Relaxed surfaces of CoCuSb2Zn2 (I-42d)

Miller indices refer to the conventional cell with roughly a = 5.9 Å, c = 11.8 Å. A slab's termination, or an adsorbate's site, needn't be the most stable one. Unless it was free, the lattice is the bulk crystal's, which may come from another functional.

A (102) slab (8 Co, 8 Cu, 16 Sb and 16 Zn atoms), relaxed in RPBE:
48
Lattice="6.0979 0 0 0 17.1637 0 0 0 20.8305" pbc="T T F"
Sb 1.547 4.503 7.037
Sb 1.594 8.561 7.024
Sb 1.556 12.675 7.02
Sb 1.438 0.054 7.053
Cu 2.896 14.987 7.232
Cu 2.92 2.268 7.324
Zn 4.578 8.548 7.261
Zn 4.476 4.416 7.379
Co 3.036 6.527 7.444
Co 3.023 10.621 7.382
Zn 4.362 12.826 7.433
Zn 4.25 0.033 7.581
Co 0.107 12.847 9.199
Cu 0.167 8.544 9.342
Zn 1.567 10.74 9.309
Sb 4.694 10.715 9.26
Zn 1.484 15.011 9.301
Sb 4.733 14.97 9.281
Co 0.042 17.157 9.295
Zn 1.517 2.081 9.427
Sb 4.64 2.161 9.421
Cu 0.132 4.316 9.361
Zn 1.631 6.43 9.445
Sb 4.567 6.465 9.451
Zn 4.566 0.043 11.404
Sb 1.518 12.823 11.38
Zn 4.68 12.858 11.386
Sb 1.591 17.127 11.409
Co 3.091 2.132 11.535
Sb 1.684 4.318 11.55
Zn 4.533 4.277 11.53
Zn 4.616 8.548 11.521
Cu 3.216 10.744 11.488
Cu 3.181 14.972 11.469
Co 3.156 6.441 11.631
Sb 1.645 8.573 11.57
Zn 1.201 2.091 13.249
Zn 1.313 6.462 13.397
Co 6.072 8.667 13.449
Co 6.085 12.761 13.387
Zn 1.427 14.872 13.451
Cu 5.969 17.02 13.507
Cu 5.945 4.301 13.599
Zn 1.53 10.74 13.569
Sb 4.487 2.07 13.777
Sb 4.605 6.614 13.81
Sb 4.643 10.728 13.806
Sb 4.596 14.786 13.793

A (102) slab with H added as an adsorbate (8 Co, 8 Cu, 1 H, 16 Sb and 16 Zn atoms), relaxed in RPBE with the first 24 atoms held:
49
Lattice="6.0979 0 0 0 17.1637 0 0 0 20.8305" pbc="T T F"
Sb 1.438 0.054 5.803
Sb 1.547 4.503 5.787
Sb 1.594 8.561 5.774
Sb 1.556 12.675 5.77
Zn 4.578 8.548 6.011
Cu 2.896 14.987 5.982
Cu 2.92 2.268 6.074
Zn 4.476 4.416 6.129
Co 3.023 10.621 6.132
Co 3.036 6.527 6.194
Zn 4.362 12.826 6.183
Zn 4.25 0.033 6.331
Co 0.107 12.847 7.949
Sb 4.694 10.715 8.01
Sb 4.733 14.97 8.031
Co 0.042 17.157 8.045
Cu 0.132 4.316 8.111
Cu 0.167 8.544 8.092
Zn 1.567 10.74 8.059
Zn 1.484 15.011 8.051
Zn 1.517 2.081 8.177
Sb 4.64 2.161 8.171
Zn 1.631 6.43 8.195
Sb 4.567 6.465 8.201
Sb 1.521 12.844 10.098
Sb 1.606 17.133 10.146
Zn 4.572 0.041 10.166
Cu 3.204 10.774 10.233
Zn 4.719 12.857 10.206
Cu 3.181 14.969 10.193
Co 3.098 2.133 10.282
Sb 1.687 4.322 10.295
Zn 4.535 4.283 10.283
Sb 1.655 8.591 10.321
Zn 4.611 8.562 10.262
Co 3.156 6.453 10.378
Zn 1.21 2.096 11.998
Zn 1.31 6.462 12.137
Co 6.086 8.668 12.174
Co 0.129 12.805 12.247
Zn 1.515 14.882 12.243
Cu 6.002 17.018 12.239
Cu 5.946 4.303 12.345
Zn 1.549 10.73 12.361
Sb 4.496 2.065 12.523
Sb 4.674 10.74 12.503
Sb 4.614 14.791 12.492
Sb 4.606 6.62 12.56
H 1.371 12.398 13.124
